Relaxed structures from a DFT study of these cases:
- the reaction MoO2Cl2 → MoO2Cl* + Cl* at a full inhibitor layer of (dimethylamino)trimethylsilane (bound by SiMe3(NMe2) + H* → SiC3H9* + C2H7N; 2.5 per nm²), less one molecule per cell, on amorphous HfO2 with 6.7 OH per nm²
- MoO2Cl2 adsorbed on a full inhibitor layer of (dimethylamino)trimethylsilane (bound by SiMe3(NMe2) + H* → SiC3H9* + C2H7N; 2.5 per nm²), less one molecule per cell, on amorphous HfO2 with 6.7 OH per nm²
- the reaction O-[C3H9Si]* + MoO2Cl2 → O-MoOCl2(O[C3H9Si])* at a full inhibitor layer of (dimethylamino)trimethylsilane (bound by SiMe3(NMe2) + H* → SiC3H9* + C2H7N; 2.5 per nm²) on amorphous HfO2 with 6.7 OH per nm²
- the reaction O-[C3H9Si]* + MoO2Cl2 → O-MoOCl2(O[C3H9Si])* at a full inhibitor layer of (dimethylamino)trimethylsilane (bound by SiMe3(NMe2) + H* → SiC3H9* + C2H7N; 2.5 per nm²), less one molecule per cell, on amorphous HfO2 with 6.7 OH per nm²
- the reaction O-H* + MoO2Cl2 → O-MoO2Cl* + HCl at a full inhibitor layer of (dimethylamino)trimethylsilane (bound by SiMe3(NMe2) + H* → SiC3H9* + C2H7N; 2.5 per nm²), less one molecule per cell, on amorphous HfO2 with 6.7 OH per nm²
- the reaction O-H* + MoO2Cl2 → O-MoO2Cl* + HCl at a full inhibitor layer of (dimethylamino)trimethylsilane (bound by SiMe3(NMe2) + H* → SiC3H9* + C2H7N; 2.5 per nm²) on amorphous HfO2 with 6.7 OH per nm²
- MoO2Cl2 adsorbed on a full inhibitor layer of (dimethylamino)trimethylsilane (bound by SiMe3(NMe2) + H* → SiC3H9* + C2H7N; 2.5 per nm²) on amorphous HfO2 with 6.7 OH per nm²
- the reaction MoO2Cl2 → MoO2Cl* + Cl* at a full inhibitor layer of (dimethylamino)trimethylsilane (bound by SiMe3(NMe2) + H* → SiC3H9* + C2H7N; 2.5 per nm²) on amorphous HfO2 with 6.7 OH per nm²

They can include metastable forms and reference structures, such as a clean host or a free molecule. Learned potentials proposed many of the starting structures, and made any amorphous part.

A slab (C9H38Hf28O63Si3), relaxed in r2SCAN+rVV10 with the first 49 atoms held:
141
Lattice="11.0452 0 0 -0.3012 10.8186 0 0 0 30" pbc="T T F"
H 3.936 6.808 6
O 4.147 7.473 6.655
H 0.503 1.544 7.021
H 2.618 3.776 7.005
O 1.034 0.885 7.479
O 1.971 3.436 7.627
H 6.892 8.544 7.691
O 1.544 9.102 7.87
O 9.528 8.735 8.066
Hf 3.057 7.979 8.209
H 4.377 10.627 8.22
O 2.018 6.307 8.3
O 4.565 9.685 8.312
O 6.901 8.257 8.61
Hf -0.088 9.996 8.559
O 10.165 4.413 8.75
Hf 2.333 1.742 8.914
O 4.261 1.958 8.916
Hf 1.026 4.792 8.981
H 6.879 6.044 8.958
O 9.872 0.572 9.287
O 6.962 5.309 9.578
O 7.571 2.533 9.751
Hf 8.725 8.243 9.782
O 1.72 0.124 9.932
Hf 5.617 9.168 10.042
O 1.548 3.061 10.13
Hf 8.717 4.309 10.109
O 3.958 7.954 10.117
Hf 5.618 2.347 10.356
O 9.403 6.454 10.389
O 10.53 9.066 10.431
O 5.564 0.263 10.567
Hf 8.797 1.012 10.78
O 7.66 9.826 10.836
O 0.983 5.385 10.872
O 5.046 4.194 10.951
O 6.887 7.56 10.973
O 9.74 2.813 11.216
Hf 6.206 5.764 11.69
O 1.466 8.172 11.661
Hf 0.733 10.249 11.7
Hf -0.152 6.857 11.828
Hf 0.517 3.438 11.92
O 7.726 4.499 11.956
O 4.279 2.079 12.061
O 6.846 1.814 12.203
Hf 3.387 7.977 12.179
O 5.192 9.052 12.168
O 9.964 0.185 12.263
O 4.172 6.123 12.346
O 0.998 1.493 12.35
Hf 5.181 0.306 12.645
O 10.282 5.044 12.592
O 2.784 10.195 12.572
Hf 4.038 3.955 12.81
O 9.401 8.105 12.805
Hf 7.375 8.682 12.758
O 2.068 4.014 13.151
O 6.741 6.884 13.475
O 6.717 10.459 13.487
Hf 7.48 3.151 13.581
O 5.803 4.318 13.599
O 0.439 9.911 13.731
O 0.387 6.877 13.914
Hf 10.778 1.069 13.99
O -0.064 3.16 14.198
O 2.995 8.102 14.244
O 8.849 1.749 14.317
O 4.505 0.002 14.558
Hf 10.234 5.157 14.576
O 3.853 2.788 14.828
O 8.289 4.7 14.843
Hf 10.138 8.612 14.754
Hf 2.25 10.079 14.755
O 6.47 1.876 14.91
O 7.917 8.752 14.884
H 5.73 4.907 14.951
O 1.546 1.234 15.078
Hf 1.862 3.343 15.103
Hf 7.888 0.157 15.16
O 3.202 5.224 15.151
Hf 7.461 6.661 15.397
Hf 1.894 6.821 15.374
O 9.604 10.531 15.386
O 9.496 6.84 15.614
O 0.751 5.035 15.817
Hf 4.837 1.459 15.919
O 5.831 5.346 15.872
O 0.983 8.642 15.867
O 3.383 0 16.687
O 6.667 0.259 16.849
Hf 4.165 4.867 16.926
O 2.533 3.444 17.164
O 2.91 6.612 17.215
O 6.912 7.374 17.158
H 0.109 1.43 17.258
H 10.391 3.034 17.254
H 2.742 0.163 17.384
O 5.109 2.963 17.414
H 6.33 6.865 17.735
C -0.057 2.336 17.848
H 5.984 3.075 17.798
H 2.946 7.139 18.015
H 8.357 8.904 17.993
H 9.205 10.47 18.038
Si 6.762 10.735 18.433
Si 1.541 3.091 18.455
C 8.41 9.873 18.494
H 5.241 8.827 18.58
H 10.387 2.054 18.719
H 0.67 5.374 18.734
O 4.885 5.535 18.666
H 7.834 2.261 18.828
H 4.443 10.302 19.146
C 5.379 9.738 19.167
H 2.196 0.817 19.276
C 7.216 1.536 19.368
C 1.188 4.663 19.382
H 3.498 1.991 19.523
H 8.693 9.696 19.536
C 2.415 1.852 19.556
H 6.239 1.982 19.565
H 2.111 5.134 19.726
H 7.041 7.454 19.895
H 7.623 5.807 20.082
Si 5.158 5.848 20.25
H 3.71 7.899 20.24
H 5.585 9.46 20.203
H 7.694 1.37 20.338
H 0.564 4.476 20.26
C 6.887 6.527 20.449
H 2.096 1.962 20.596
C 3.888 7.06 20.914
H 5.791 3.563 21.019
H 4.041 3.797 21.104
H 2.93 6.574 21.113
C 5.007 4.283 21.261
H 7.108 6.719 21.503
H 4.233 7.483 21.862
H 5.089 4.512 22.327

A slab (C9Cl2H38Hf28MoO65Si3), relaxed in r2SCAN+rVV10 with the first 49 atoms held:
146
Lattice="11.0452 0 0 -0.3012 10.8186 0 0 0 32.5" pbc="T T F"
H 3.936 6.808 6
O 4.147 7.473 6.655
H 0.503 1.544 7.021
H 2.618 3.776 7.005
O 1.034 0.885 7.479
O 1.971 3.436 7.627
H 6.892 8.544 7.691
O 1.544 9.102 7.869
O 9.528 8.735 8.066
Hf 3.057 7.979 8.209
H 4.377 10.627 8.22
O 2.018 6.307 8.3
O 4.565 9.685 8.312
O 6.901 8.257 8.61
Hf -0.088 9.996 8.559
O 10.165 4.413 8.75
Hf 2.333 1.742 8.914
O 4.261 1.958 8.916
Hf 1.026 4.792 8.981
H 6.879 6.044 8.958
O 9.872 0.572 9.287
O 6.962 5.309 9.578
O 7.571 2.533 9.751
Hf 8.725 8.243 9.782
O 1.72 0.124 9.932
Hf 5.617 9.168 10.042
O 1.548 3.061 10.13
Hf 8.717 4.309 10.109
O 3.958 7.954 10.117
Hf 5.618 2.347 10.356
O 9.403 6.454 10.389
O 10.53 9.066 10.431
O 5.564 0.263 10.567
Hf 8.797 1.012 10.78
O 7.66 9.826 10.836
O 0.983 5.385 10.872
O 5.046 4.194 10.951
O 6.887 7.56 10.973
O 9.74 2.813 11.216
Hf 6.206 5.764 11.69
O 1.466 8.172 11.661
Hf 0.733 10.249 11.7
Hf -0.152 6.857 11.828
Hf 0.517 3.438 11.92
O 7.726 4.499 11.956
O 4.279 2.079 12.061
O 6.846 1.814 12.203
Hf 3.387 7.977 12.179
O 5.192 9.052 12.168
O 9.971 0.182 12.26
O 4.18 6.127 12.347
O 0.999 1.496 12.35
Hf 5.18 0.305 12.64
O 10.296 5.051 12.608
O 2.789 10.196 12.568
Hf 4.029 3.954 12.798
O 9.407 8.117 12.79
Hf 7.385 8.695 12.756
O 2.065 3.998 13.152
O 6.787 6.874 13.486
O 6.707 10.466 13.491
Hf 7.507 3.15 13.58
O 5.807 4.308 13.564
O 0.446 9.921 13.736
O 0.376 6.901 13.931
Hf 10.788 1.074 13.995
O -0.065 3.167 14.219
O 2.99 8.115 14.245
O 8.859 1.739 14.282
O 4.499 0.046 14.553
Hf 10.218 5.171 14.596
Hf 10.126 8.618 14.749
O 8.299 4.672 14.803
H 5.791 4.83 14.825
Hf 2.256 10.096 14.753
O 3.871 2.83 14.851
O 7.941 8.794 14.857
O 6.503 1.895 14.962
O 1.56 1.252 15.078
Hf 1.855 3.355 15.112
O 3.196 5.251 15.093
Hf 7.897 0.167 15.157
Hf 7.384 6.685 15.419
Hf 1.883 6.855 15.389
O 9.617 10.549 15.402
O 9.444 6.864 15.609
O 0.76 5.059 15.827
O 5.863 5.264 15.78
Hf 4.845 1.479 15.936
O 0.991 8.658 15.881
H 6.097 8.636 16.586
O 3.381 0.015 16.687
O 6.225 7.689 16.689
O 6.625 0.139 16.824
Hf 4.201 4.883 16.79
O 2.593 3.483 17.156
O 3.003 6.609 17.2
H 2.722 0.157 17.372
O 5.196 3.02 17.385
H 10.5 3.037 17.401
H 0.25 1.448 17.456
H 6.136 3.201 17.53
H 3.189 7.216 17.92
C 0.079 2.376 18.011
Cl 7.979 5.263 18.031
H 8.15 8.698 18.036
H 9.077 10.215 18.072
Si 6.657 10.643 18.443
Si 1.666 3.218 18.524
C 8.244 9.669 18.527
O 5.114 5.584 18.562
H 0.778 5.519 18.714
H 5.053 8.782 18.684
H 7.881 2.118 18.812
H 10.54 2.131 18.904
H 4.286 10.346 19.037
C 5.193 9.751 19.167
H 2.889 1.154 19.262
C 7.2 1.442 19.34
C 1.309 4.833 19.376
H 6.256 1.968 19.5
H 8.507 9.48 19.571
C 2.656 2.136 19.68
H 2.231 5.318 19.711
Mo 6.366 5.663 19.831
H 3.606 2.616 19.93
O 6.68 7.271 20.153
H 5.343 9.581 20.235
H 7.639 1.265 20.325
H 0.68 4.663 20.255
H 2.111 1.97 20.613
Cl 8.001 4.455 21.032
O 5.196 5.153 21.174
H 2.847 7.083 21.693
H 4.353 7.924 22.08
H 2.54 4.098 22.264
C 3.652 7.161 22.428
Si 4.512 5.527 22.653
C 3.312 4.161 23.034
H 3.819 3.195 23.083
H 3.214 7.511 23.365
H 6.591 6.418 23.638
C 5.879 5.635 23.907
H 2.815 4.33 23.992
H 6.43 4.696 23.972
H 5.477 5.867 24.896

A slab (C9Cl2H38Hf28MoO65Si3), relaxed in r2SCAN+rVV10 with the first 49 atoms held:
146
Lattice="11.0452 0 0 -0.3012 10.8186 0 0 0 32.5" pbc="T T F"
H 3.936 6.808 6
O 4.147 7.473 6.655
H 0.503 1.544 7.021
H 2.618 3.776 7.005
O 1.034 0.885 7.479
O 1.971 3.436 7.627
H 6.892 8.544 7.691
O 1.544 9.102 7.869
O 9.528 8.735 8.066
Hf 3.057 7.979 8.209
H 4.377 10.627 8.22
O 2.018 6.307 8.3
O 4.565 9.685 8.312
O 6.901 8.257 8.61
Hf -0.088 9.996 8.559
O 10.165 4.413 8.75
Hf 2.333 1.742 8.914
O 4.261 1.958 8.916
Hf 1.026 4.792 8.981
H 6.879 6.044 8.958
O 9.872 0.572 9.287
O 6.962 5.309 9.578
O 7.571 2.533 9.751
Hf 8.725 8.243 9.782
O 1.72 0.124 9.932
Hf 5.617 9.168 10.042
O 1.548 3.061 10.13
Hf 8.717 4.309 10.109
O 3.958 7.954 10.117
Hf 5.618 2.347 10.356
O 9.403 6.454 10.389
O 10.53 9.066 10.431
O 5.564 0.263 10.567
Hf 8.797 1.012 10.78
O 7.66 9.826 10.836
O 0.983 5.385 10.872
O 5.046 4.194 10.951
O 6.887 7.56 10.973
O 9.74 2.813 11.216
Hf 6.206 5.764 11.69
O 1.466 8.172 11.661
Hf 0.733 10.249 11.7
Hf -0.152 6.857 11.828
Hf 0.517 3.438 11.92
O 7.726 4.499 11.956
O 4.279 2.079 12.061
O 6.846 1.814 12.203
Hf 3.387 7.977 12.179
O 5.192 9.052 12.168
O 9.973 0.182 12.258
O 0.999 1.496 12.349
O 4.182 6.128 12.347
Hf 5.18 0.305 12.639
O 10.296 5.052 12.607
O 2.789 10.196 12.568
Hf 4.029 3.953 12.797
O 9.406 8.118 12.789
Hf 7.385 8.694 12.758
O 2.066 4.002 13.152
O 6.789 6.873 13.488
O 6.706 10.466 13.491
Hf 7.506 3.151 13.581
O 5.807 4.307 13.564
O 0.446 9.921 13.736
O 0.376 6.903 13.93
Hf 10.788 1.074 13.994
O -0.064 3.167 14.216
O 2.989 8.115 14.244
O 8.859 1.739 14.281
O 4.498 0.046 14.553
Hf 10.216 5.173 14.594
Hf 10.125 8.619 14.747
O 8.299 4.671 14.802
H 5.79 4.827 14.83
Hf 2.254 10.096 14.754
O 3.868 2.83 14.85
O 7.941 8.795 14.858
O 6.502 1.895 14.962
O 1.562 1.252 15.075
Hf 1.854 3.357 15.111
O 3.197 5.253 15.098
Hf 7.898 0.167 15.157
Hf 7.381 6.686 15.424
Hf 1.883 6.855 15.39
O 9.618 10.55 15.401
O 9.442 6.865 15.605
O 0.758 5.06 15.823
O 5.862 5.258 15.784
Hf 4.843 1.479 15.934
O 0.991 8.659 15.882
H 6.072 8.642 16.567
O 3.381 0.017 16.689
O 6.199 7.695 16.672
O 6.623 0.139 16.824
Hf 4.199 4.887 16.797
O 2.584 3.497 17.157
O 3.002 6.613 17.205
H 10.519 2.905 17.314
H 2.727 0.157 17.38
O 5.183 3.017 17.388
H 0.322 1.357 17.486
H 6.123 3.188 17.541
H 3.188 7.231 17.916
C 0.101 2.306 17.984
Cl 7.996 5.31 18.001
H 8.136 8.69 18.04
H 9.07 10.203 18.056
Si 6.657 10.646 18.442
Si 1.63 3.242 18.51
C 8.239 9.664 18.522
H 0.604 5.489 18.58
O 5.126 5.576 18.572
H 5.021 8.812 18.67
H 7.884 2.124 18.789
H 10.537 2.092 18.868
H 4.289 10.383 19.058
C 5.185 9.769 19.17
H 2.972 1.289 19.321
C 7.212 1.449 19.33
C 1.149 4.861 19.288
H 6.27 1.975 19.504
H 2.022 5.417 19.641
H 8.51 9.482 19.566
C 2.646 2.252 19.722
Mo 6.394 5.688 19.821
H 3.546 2.806 20.005
H 0.494 4.681 20.145
O 6.706 7.301 20.117
H 5.339 9.575 20.233
H 7.668 1.278 20.309
H 2.077 2.054 20.635
Cl 8.051 4.475 20.987
O 5.261 5.199 21.202
H 3.573 7.626 22.023
H 2.398 4.748 22.153
H 5.217 7.935 22.588
Si 4.674 5.528 22.732
C 4.313 7.352 22.779
H 3.361 3.442 22.85
C 3.133 4.507 22.924
H 6.883 5.639 23.834
H 3.922 7.651 23.754
H 6.242 3.999 23.877
H 2.668 4.684 23.897
C 5.973 5.053 23.972
H 5.608 5.221 24.988

A slab (C6Cl2H30Hf28MoO65Si2), relaxed in r2SCAN+rVV10 with the first 49 atoms held:
134
Lattice="11.0452 0 0 -0.3012 10.8186 0 0 0 30" pbc="T T F"
H 3.936 6.808 6
O 4.147 7.473 6.655
H 0.503 1.544 7.021
H 2.618 3.776 7.005
O 1.034 0.885 7.479
O 1.971 3.436 7.627
H 6.892 8.544 7.691
O 1.544 9.102 7.87
O 9.528 8.735 8.066
Hf 3.057 7.979 8.209
H 4.377 10.627 8.22
O 2.018 6.307 8.3
O 4.565 9.685 8.312
O 6.901 8.257 8.61
Hf -0.088 9.996 8.559
O 10.165 4.413 8.75
Hf 2.333 1.742 8.914
O 4.261 1.958 8.916
Hf 1.026 4.792 8.981
H 6.879 6.044 8.958
O 9.872 0.572 9.287
O 6.962 5.309 9.578
O 7.571 2.533 9.751
Hf 8.725 8.243 9.782
O 1.72 0.124 9.932
Hf 5.617 9.168 10.042
O 1.548 3.061 10.13
Hf 8.717 4.309 10.109
O 3.958 7.954 10.117
Hf 5.618 2.347 10.356
O 9.403 6.454 10.389
O 10.53 9.066 10.431
O 5.564 0.263 10.567
Hf 8.797 1.012 10.78
O 7.66 9.826 10.836
O 0.983 5.385 10.872
O 5.046 4.194 10.951
O 6.887 7.56 10.973
O 9.74 2.813 11.216
Hf 6.206 5.764 11.69
O 1.466 8.172 11.661
Hf 0.733 10.249 11.7
Hf -0.152 6.857 11.828
Hf 0.517 3.438 11.92
O 7.726 4.499 11.956
O 4.279 2.079 12.061
O 6.846 1.814 12.203
Hf 3.387 7.977 12.179
O 5.192 9.052 12.168
O 9.981 0.186 12.24
O 1.009 1.497 12.338
O 4.176 6.125 12.349
Hf 5.171 0.299 12.635
O 10.3 5.041 12.603
O 2.786 10.191 12.564
Hf 4.039 3.949 12.822
Hf 7.416 8.694 12.751
O 9.407 8.09 12.863
O 2.07 4.029 13.165
O 6.753 6.88 13.431
O 6.735 10.465 13.477
Hf 7.466 3.155 13.572
O 5.798 4.35 13.633
O 0.434 9.904 13.745
Hf 10.784 1.085 13.97
O 0.396 6.855 13.951
O -0.036 3.158 14.216
O 3.021 8.099 14.241
O 8.849 1.788 14.269
O 4.499 0.062 14.538
Hf 10.296 5.131 14.593
O 8.304 4.744 14.745
Hf 2.264 10.087 14.739
O 3.87 2.769 14.759
H 5.686 5.043 14.947
O 7.876 8.706 14.907
Hf 10.167 8.656 14.905
O 6.516 1.899 14.996
Hf 7.868 0.192 15.145
O 1.569 1.228 15.059
Hf 1.91 3.327 15.124
O 3.258 5.215 15.191
Hf 7.502 6.604 15.267
O 9.57 10.587 15.301
Hf 1.932 6.808 15.377
O 9.52 6.784 15.688
O 0.815 5.009 15.832
Hf 4.825 1.483 15.946
O 5.826 5.523 15.857
O 1.036 8.653 15.87
O 6.501 0.134 16.744
O 3.116 10.774 16.675
Hf 4.212 4.925 16.983
O 2.688 3.36 17.177
O 2.943 6.643 17.216
O 9.513 8.844 17.176
O 5.28 3.082 17.325
O 7.282 7.282 17.283
H 6.032 10.168 17.28
H 2.81 0.003 17.419
H 0.791 0.672 17.434
H 10.866 2.138 17.456
H 6.204 3.217 17.566
H 6.67 6.717 17.793
C 0.557 1.557 18.026
H 2.788 7.15 18.016
Mo 9.174 7.44 18.129
Cl 8.885 5.024 18.182
Si 1.974 2.664 18.534
O 5.021 5.709 18.63
H 4.54 8.719 18.737
Cl 0.318 7.079 18.752
H 0.047 1.232 18.938
H 3.841 0.984 18.989
H 6.268 8.655 19.134
H 0.344 4.387 19.172
C 3.288 1.764 19.516
C 5.266 8.438 19.508
C 1.256 3.981 19.612
O 8.579 7.993 19.592
H 1.943 4.811 19.77
H 4.027 2.483 19.88
Si 5.06 6.635 19.999
H 2.822 1.299 20.39
H 2.584 6.869 20.446
H 5.096 9.084 20.374
H 1.003 3.571 20.594
H 7.386 5.942 20.56
C 3.474 6.527 20.98
C 6.438 6.025 21.09
H 3.28 5.516 21.343
H 6.186 5.035 21.48
H 6.59 6.692 21.943
H 3.579 7.17 21.86

A slab (C6Cl2H30Hf28MoO65Si2), relaxed in r2SCAN+rVV10 with the first 49 atoms held:
134
Lattice="11.0452 0 0 -0.3012 10.8186 0 0 0 30" pbc="T T F"
H 3.936 6.808 6
O 4.147 7.473 6.655
H 0.503 1.544 7.021
H 2.618 3.776 7.005
O 1.034 0.885 7.479
O 1.971 3.436 7.627
H 6.892 8.544 7.691
O 1.544 9.102 7.87
O 9.528 8.735 8.066
Hf 3.057 7.979 8.209
H 4.377 10.627 8.22
O 2.018 6.307 8.3
O 4.565 9.685 8.312
O 6.901 8.257 8.61
Hf -0.088 9.996 8.559
O 10.165 4.413 8.75
Hf 2.333 1.742 8.914
O 4.261 1.958 8.916
Hf 1.026 4.792 8.981
H 6.879 6.044 8.958
O 9.872 0.572 9.287
O 6.962 5.309 9.578
O 7.571 2.533 9.751
Hf 8.725 8.243 9.782
O 1.72 0.124 9.932
Hf 5.617 9.168 10.042
O 1.548 3.061 10.13
Hf 8.717 4.309 10.109
O 3.958 7.954 10.117
Hf 5.618 2.347 10.356
O 9.403 6.454 10.389
O 10.53 9.066 10.431
O 5.564 0.263 10.567
Hf 8.797 1.012 10.78
O 7.66 9.826 10.836
O 0.983 5.385 10.872
O 5.046 4.194 10.951
O 6.887 7.56 10.973
O 9.74 2.813 11.216
Hf 6.206 5.764 11.69
O 1.466 8.172 11.661
Hf 0.733 10.249 11.7
Hf -0.152 6.857 11.828
Hf 0.517 3.438 11.92
O 7.726 4.499 11.956
O 4.279 2.079 12.061
O 6.846 1.814 12.203
Hf 3.387 7.977 12.179
O 5.192 9.052 12.168
O 9.969 0.18 12.252
O 0.999 1.5 12.346
O 4.189 6.136 12.358
O 10.278 5.049 12.597
O 2.804 10.197 12.569
Hf 5.168 0.299 12.672
Hf 7.396 8.726 12.732
Hf 4.019 3.951 12.802
O 9.421 8.118 12.782
O 2.046 4.076 13.149
O 6.81 6.882 13.425
O 6.707 10.451 13.54
Hf 7.423 3.123 13.616
O 5.777 4.331 13.641
O 0.447 9.923 13.719
O 0.391 6.868 13.912
Hf 10.766 1.086 13.982
O -0.063 3.17 14.194
O 2.993 8.12 14.248
O 8.833 1.773 14.273
O 4.466 0.104 14.593
Hf 10.246 5.139 14.58
O 3.796 2.807 14.664
Hf 10.164 8.617 14.735
Hf 2.245 10.101 14.749
O 8.268 4.731 14.824
O 7.959 8.713 14.842
H 5.658 5.155 14.886
O 1.539 1.265 15.058
O 6.44 1.771 15.095
Hf 1.866 3.365 15.093
Hf 7.923 0.16 15.233
O 3.208 5.275 15.177
Hf 7.517 6.686 15.281
O 9.626 10.53 15.349
Hf 1.877 6.848 15.371
O 9.529 6.834 15.615
O 0.765 5.024 15.833
O 5.763 5.698 15.756
O 0.965 8.658 15.856
Hf 4.642 1.599 15.979
O 2.983 10.811 16.66
Hf 4.209 5.072 16.924
O 5.366 3.368 17.029
H 6.325 3.455 17.027
O 6.879 10.061 16.969
O 2.795 3.349 17.106
O 8.199 1.547 17.18
O 2.831 6.717 17.24
O 6.97 7.521 17.185
H 6.906 8.528 17.224
H 10.744 2.689 17.299
H 2.677 0.058 17.401
H 0.508 1.135 17.494
H 6.264 7.082 17.715
O 5.506 0.974 17.968
C 0.328 2.099 17.974
H 2.846 7.315 17.99
Mo 7.193 0.622 18.243
Si 1.873 3.006 18.484
O 5.112 5.919 18.504
H 0.744 5.194 18.594
H 10.764 1.92 18.866
H 3.07 0.963 19.311
C 1.384 4.623 19.27
H 2.237 5.251 19.537
C 2.918 1.992 19.643
H 7.777 6.97 19.661
H 4.864 8.629 19.736
Cl 7.711 9.817 19.709
H 3.911 2.43 19.765
Cl 7.393 2.104 20.069
Si 5.428 6.235 20.099
H 0.825 4.43 20.19
H 7.685 5.283 20.19
C 7.273 6.284 20.341
H 3.51 7.762 20.482
C 4.6 7.87 20.478
H 2.448 1.952 20.629
H 5.225 3.938 20.987
H 3.67 4.772 21.146
C 4.752 4.898 21.208
H 7.519 6.592 21.361
H 4.889 8.264 21.455
H 4.99 5.142 22.248

A slab (C6H30Hf28O63Si2), relaxed in r2SCAN+rVV10 with the first 49 atoms held:
129
Lattice="11.0452 0 0 -0.3012 10.8186 0 0 0 30" pbc="T T F"
H 3.936 6.808 6
O 4.147 7.473 6.655
H 0.503 1.544 7.021
H 2.618 3.776 7.005
O 1.034 0.885 7.479
O 1.971 3.436 7.627
H 6.892 8.544 7.691
O 1.544 9.102 7.87
O 9.528 8.735 8.066
Hf 3.057 7.979 8.209
H 4.377 10.627 8.22
O 2.018 6.307 8.3
O 4.565 9.685 8.312
O 6.901 8.257 8.61
Hf -0.088 9.996 8.559
O 10.165 4.413 8.75
Hf 2.333 1.742 8.914
O 4.261 1.958 8.916
Hf 1.026 4.792 8.981
H 6.879 6.044 8.958
O 9.872 0.572 9.287
O 6.962 5.309 9.578
O 7.571 2.533 9.751
Hf 8.725 8.243 9.782
O 1.72 0.124 9.932
Hf 5.617 9.168 10.042
O 1.548 3.061 10.13
Hf 8.717 4.309 10.109
O 3.958 7.954 10.117
Hf 5.618 2.347 10.356
O 9.403 6.454 10.389
O 10.53 9.066 10.431
O 5.564 0.263 10.567
Hf 8.797 1.012 10.78
O 7.66 9.826 10.836
O 0.983 5.385 10.872
O 5.046 4.194 10.951
O 6.887 7.56 10.973
O 9.74 2.813 11.216
Hf 6.206 5.764 11.69
O 1.466 8.172 11.661
Hf 0.733 10.249 11.7
Hf -0.152 6.857 11.828
Hf 0.517 3.438 11.92
O 7.726 4.499 11.956
O 4.279 2.079 12.061
O 6.846 1.814 12.203
Hf 3.387 7.977 12.179
O 5.192 9.052 12.168
O 9.968 0.176 12.261
O 0.997 1.492 12.35
O 4.18 6.122 12.349
Hf 5.158 0.298 12.629
O 10.291 5.044 12.601
O 2.786 10.188 12.551
Hf 7.385 8.704 12.742
Hf 4.044 3.954 12.823
O 9.408 8.104 12.792
O 2.074 3.995 13.151
O 6.751 6.897 13.473
O 6.702 10.47 13.481
Hf 7.492 3.15 13.59
O 5.812 4.313 13.609
O 0.446 9.914 13.732
O 0.381 6.886 13.924
Hf 10.788 1.071 13.994
O -0.057 3.162 14.213
O 3.002 8.112 14.243
O 8.862 1.745 14.272
O 4.471 0.061 14.53
Hf 10.233 5.162 14.586
Hf 10.146 8.613 14.749
O 8.292 4.707 14.829
O 7.946 8.78 14.836
Hf 2.248 10.086 14.758
O 3.879 2.799 14.87
H 5.793 4.893 14.948
O 6.547 1.903 15.043
Hf 7.899 0.155 15.141
O 1.558 1.235 15.082
Hf 1.874 3.341 15.112
O 3.221 5.23 15.118
Hf 7.432 6.713 15.375
Hf 1.906 6.824 15.377
O 9.621 10.536 15.4
O 9.468 6.853 15.628
O 0.766 5.047 15.815
O 5.879 5.339 15.873
O 0.992 8.641 15.869
Hf 4.859 1.427 15.955
O 6.508 0.003 16.695
O 3.099 10.778 16.693
Hf 4.188 4.841 16.886
O 6.66 7.688 16.947
H 6.069 9.916 17.022
O 2.544 3.452 17.171
O 2.934 6.582 17.202
H 0.036 1.579 17.303
H 10.399 3.222 17.345
H 2.784 0.075 17.421
O 5.137 2.952 17.448
H 6.05 7.22 17.531
H 6.049 3.088 17.73
C 10.97 2.482 17.912
H 3.022 7.088 18.011
H 7.808 4.779 18.059
Si 1.575 3.141 18.493
O 4.971 5.613 18.558
H 10.367 2.211 18.785
H 0.864 5.475 18.841
H 7.481 3.41 19.139
C 7.587 4.5 19.094
H 2.136 0.828 19.262
C 2.417 1.845 19.549
H 3.504 1.931 19.482
C 1.353 4.718 19.458
H 7.135 7.65 19.616
H 8.474 4.744 19.685
H 2.314 5.118 19.795
Si 6.074 5.412 19.752
H 0.737 4.544 20.344
C 6.601 7.086 20.385
H 2.137 1.959 20.6
H 5.733 7.677 20.691
H 4.996 3.427 20.769
C 5.313 4.408 21.132
H 7.26 6.992 21.252
H 4.436 4.908 21.551
H 6.024 4.247 21.947
